Relaxed structures: I4/mmm Ca4As2O(001) on P-421m AgYTe2(001)

5 cells of Ca4As2O(001) on 2 of AgYTe2(001), with [120] along [110]; the film is strained by −0.5% and −0.5% in the plane and +0.4% along its normal. The learned potential PET-MAD placed the film on the substrate, for up to three pairs of terminations. DFT then relaxed up to 6 Å on each side of the interface, with the rest of the substrate held and the rest of the film rigid, and the same atoms of each slab alone.

The interface (20 Ag, 30 As, 60 Ca, 15 O, 40 Te and 20 Y atoms), relaxed in r2SCAN+rVV10:
185
Lattice="7.1244 7.1244 0 -7.1244 7.1244 0 0 0 57.6" pbc="T T F"
Te -2.014 5.587 6.667
Te 5.11 5.587 6.667
Te -5.106 8.677 6.668
Te 2.019 8.677 6.668
Y -0.002 3.567 7.526
Y -0.002 10.691 7.526
Ag 0.001 0.004 8.028
Ag -3.565 3.57 8.021
Ag 3.559 3.57 8.021
Ag 0.001 7.128 8.028
Y -3.561 7.126 8.832
Y 3.564 7.126 8.832
Te -1.515 2.054 9.496
Te 1.514 5.077 9.498
Te -1.515 9.178 9.496
Te 1.514 12.202 9.498
Te -2.12 5.682 11.364
Te 5.004 5.682 11.364
Te -5.004 8.566 11.364
Te 2.12 8.566 11.364
Y 0 3.562 11.75
Y 0 10.687 11.75
Ag 0 0 12.688
Ag -3.562 3.562 12.688
Ag 3.562 3.562 12.688
Ag 0 7.124 12.688
Y -3.562 7.124 13.625
Y 3.562 7.124 13.625
Te -1.442 2.12 14.011
Te 1.442 5.004 14.011
Te -1.442 9.245 14.011
Te 1.442 12.129 14.011
Te -2.12 5.682 15.997
Te 5.004 5.682 15.997
Te -5.004 8.566 15.997
Te 2.12 8.566 15.997
Y 0 3.562 16.384
Y 0 10.687 16.384
Ag 0 0 17.321
Ag -3.562 3.562 17.321
Ag 3.562 3.562 17.321
Ag 0 7.124 17.321
Y -3.562 7.124 18.259
Y 3.562 7.124 18.259
Te -1.442 2.12 18.645
Te 1.442 5.004 18.645
Te -1.442 9.245 18.645
Te 1.442 12.129 18.645
Te -2.12 5.682 20.631
Te 5.004 5.682 20.631
Te -5.004 8.566 20.631
Te 2.12 8.566 20.631
Y 0 3.562 21.018
Y 0 10.687 21.018
Ag 0 0 21.955
Ag -3.562 3.562 21.955
Ag 3.562 3.562 21.955
Ag 0 7.124 21.955
Y -3.562 7.124 22.892
Y 3.562 7.124 22.892
Te 1.466 5.033 23.223
Te -1.465 9.216 23.224
Te -1.438 2.148 23.282
Te 1.438 12.099 23.284
Te 5.076 5.691 25.283
Te -5.07 8.555 25.285
Te -2.2 5.748 25.362
Te 2.198 8.486 25.375
Y 0.065 3.734 25.58
Y -0.062 10.509 25.587
Ag -3.559 10.687 26.51
Ag 3.545 10.691 26.539
Ag 0.002 0.003 26.631
Ag -0.011 7.122 26.663
Y -3.871 7.023 27.627
Y 3.884 7.211 27.635
Te -1.299 2.344 27.806
Te 1.622 5.104 27.839
Te -1.624 9.144 27.844
Te 1.281 11.913 27.819
Ca 0.922 2.567 30.148
Ca -0.878 11.74 30.254
Ca -3.551 3.553 30.358
As -4.728 6.699 30.649
As 4.739 7.559 30.649
Ca 1.946 6.344 30.657
Ca -1.931 7.909 30.653
As -0.743 5.003 31.017
As 0.764 9.234 31.017
As -3.558 10.688 31.046
Ca -7.112 7.133 32.74
O -3.552 3.561 32.879
Ca -1.408 2.864 33.003
Ca -2.848 5.713 33.017
Ca 4.284 5.676 33.027
Ca 2.867 8.534 33.019
Ca -4.271 8.575 33.028
Ca 1.432 11.383 32.998
O -0.675 12.129 32.96
O 0.693 2.115 33.089
Ca 1.428 4.245 33.13
O 2.128 6.394 33.119
O -2.111 7.853 33.116
Ca -1.412 9.998 33.126
Ca 0.008 7.122 33.176
As -0.703 4.986 35.142
As -4.978 6.411 35.142
As 4.996 7.836 35.142
As 0.722 9.261 35.142
As -3.553 10.686 35.142
Ca 0.721 2.136 35.669
Ca -3.554 3.561 35.669
Ca 2.146 6.411 35.669
Ca -2.129 7.836 35.669
Ca -0.704 12.11 35.669
Ca -0.705 4.986 38.093
Ca -4.979 6.411 38.093
Ca 4.995 7.836 38.093
Ca 0.72 9.261 38.093
Ca -3.554 10.686 38.093
As 0.721 2.136 38.622
As -3.554 3.561 38.622
As 2.146 6.41 38.622
As -2.129 7.835 38.622
As -0.704 12.11 38.622
Ca -1.417 2.849 40.738
Ca 1.433 4.274 40.738
O -0.705 4.986 40.736
Ca -2.842 5.698 40.738
Ca 4.282 5.698 40.738
O -4.979 6.411 40.736
Ca -7.117 7.123 40.738
Ca 0.008 7.123 40.738
O 4.995 7.836 40.736
Ca -4.267 8.548 40.738
Ca 2.858 8.548 40.738
O 0.72 9.261 40.736
Ca -1.417 9.973 40.738
O -3.555 10.686 40.736
Ca 1.433 11.398 40.738
As 0.722 2.136 42.854
As -3.553 3.561 42.854
As 2.147 6.411 42.854
As -2.128 7.836 42.854
As -0.703 12.111 42.854
Ca -0.704 4.986 43.381
Ca -4.979 6.411 43.381
Ca 4.995 7.836 43.381
Ca 0.721 9.261 43.381
Ca -3.554 10.685 43.381
Ca 0.72 2.136 45.805
Ca -3.554 3.561 45.805
Ca 2.145 6.411 45.805
Ca -2.129 7.836 45.805
Ca -0.705 12.111 45.805
As -0.704 4.985 46.333
As -4.979 6.41 46.333
As 4.995 7.835 46.333
As 0.721 9.26 46.333
As -3.554 10.685 46.333
Ca -1.419 2.846 48.44
Ca 1.432 4.271 48.44
Ca -2.842 5.696 48.44
Ca 4.281 5.696 48.44
Ca -7.117 7.121 48.44
Ca 0.006 7.121 48.44
Ca -4.269 8.546 48.44
Ca 2.857 8.545 48.44
Ca -1.418 9.97 48.44
Ca 1.431 11.396 48.44
O 0.719 2.136 48.486
O -3.555 3.561 48.486
O 2.144 6.41 48.486
O -2.13 7.835 48.486
O -0.705 12.11 48.486
As -0.704 4.983 50.56
As -4.978 6.408 50.56
As 4.996 7.833 50.56
As 0.721 9.258 50.56
As -3.553 10.683 50.56
Ca 0.718 2.142 50.968
Ca -3.557 3.567 50.968
Ca 2.143 6.417 50.968
Ca -2.132 7.842 50.968
Ca -0.707 12.117 50.968

The strained slab of I4/mmm Ca4As2O(001) alone (30 As, 60 Ca and 15 O atoms), relaxed in r2SCAN+rVV10:
105
Lattice="7.1244 7.1244 0 -7.1244 7.1244 0 0 0 33.6" pbc="T T F"
Ca 0.723 2.143 6.563
Ca -3.559 3.564 6.563
Ca 2.146 6.419 6.564
Ca -2.131 7.839 6.563
Ca -0.706 12.115 6.564
As -0.703 4.984 6.972
As -4.978 6.408 6.973
As 4.996 7.834 6.973
As 0.723 9.259 6.973
As -3.551 10.683 6.973
O 0.723 2.135 9.031
O -3.553 3.561 9.04
O 2.146 6.411 9.035
O -2.128 7.835 9.035
O -0.704 12.11 9.036
Ca -1.416 2.848 9.089
Ca 1.435 4.272 9.091
Ca -2.84 5.697 9.092
Ca 4.284 5.699 9.092
Ca -7.117 7.122 9.09
Ca 0.008 7.123 9.091
Ca -4.266 8.547 9.091
Ca 2.858 8.549 9.094
Ca -1.416 9.973 9.091
Ca 1.435 11.401 9.096
As -0.702 4.986 11.211
As -4.976 6.411 11.211
As 4.998 7.836 11.211
As 0.723 9.261 11.211
As -3.551 10.686 11.211
Ca 0.722 2.136 11.738
Ca -3.552 3.561 11.738
Ca 2.147 6.411 11.738
Ca -2.127 7.836 11.738
Ca -0.703 12.11 11.738
Ca -0.703 4.986 14.162
Ca -4.978 6.411 14.162
Ca 4.997 7.836 14.162
Ca 0.722 9.261 14.162
Ca -3.553 10.686 14.162
As 0.722 2.136 14.691
As -3.552 3.561 14.691
As 2.147 6.41 14.691
As -2.128 7.835 14.691
As -0.703 12.11 14.691
Ca -1.415 2.849 16.806
Ca 1.434 4.274 16.807
O -0.703 4.987 16.805
Ca -2.84 5.699 16.807
Ca 4.284 5.699 16.806
O -4.978 6.411 16.805
Ca -7.115 7.123 16.807
Ca 0.009 7.123 16.806
O 4.996 7.836 16.805
Ca -4.265 8.548 16.806
Ca 2.859 8.548 16.807
O 0.722 9.261 16.805
Ca -1.415 9.973 16.807
O -3.553 10.686 16.805
Ca 1.434 11.398 16.806
As 0.723 2.136 18.923
As -3.551 3.561 18.923
As 2.148 6.411 18.923
As -2.126 7.836 18.923
As -0.702 12.111 18.923
Ca -0.703 4.986 19.45
Ca -4.977 6.411 19.45
Ca 4.997 7.836 19.45
Ca 0.722 9.261 19.45
Ca -3.552 10.685 19.45
Ca 0.722 2.136 21.874
Ca -3.553 3.561 21.874
Ca 2.147 6.411 21.874
Ca -2.128 7.836 21.874
Ca -0.703 12.111 21.874
As -0.703 4.986 22.402
As -4.977 6.41 22.402
As 4.997 7.835 22.402
As 0.722 9.26 22.402
As -3.552 10.685 22.402
Ca -1.417 2.846 24.509
Ca 1.434 4.271 24.509
Ca -2.841 5.696 24.509
Ca 4.282 5.696 24.509
Ca -7.115 7.121 24.509
Ca 0.008 7.121 24.509
Ca -4.267 8.546 24.509
Ca 2.859 8.546 24.509
Ca -1.416 9.97 24.509
Ca 1.433 11.396 24.509
O 0.721 2.136 24.555
O -3.554 3.561 24.555
O 2.146 6.411 24.555
O -2.129 7.836 24.555
O -0.704 12.11 24.555
As -0.702 4.983 26.629
As -4.977 6.408 26.629
As 4.997 7.833 26.629
As 0.723 9.258 26.629
As -3.552 10.683 26.629
Ca 0.72 2.143 27.037
Ca -3.555 3.567 27.037
Ca 2.144 6.417 27.037
Ca -2.13 7.842 27.037
Ca -0.705 12.117 27.037
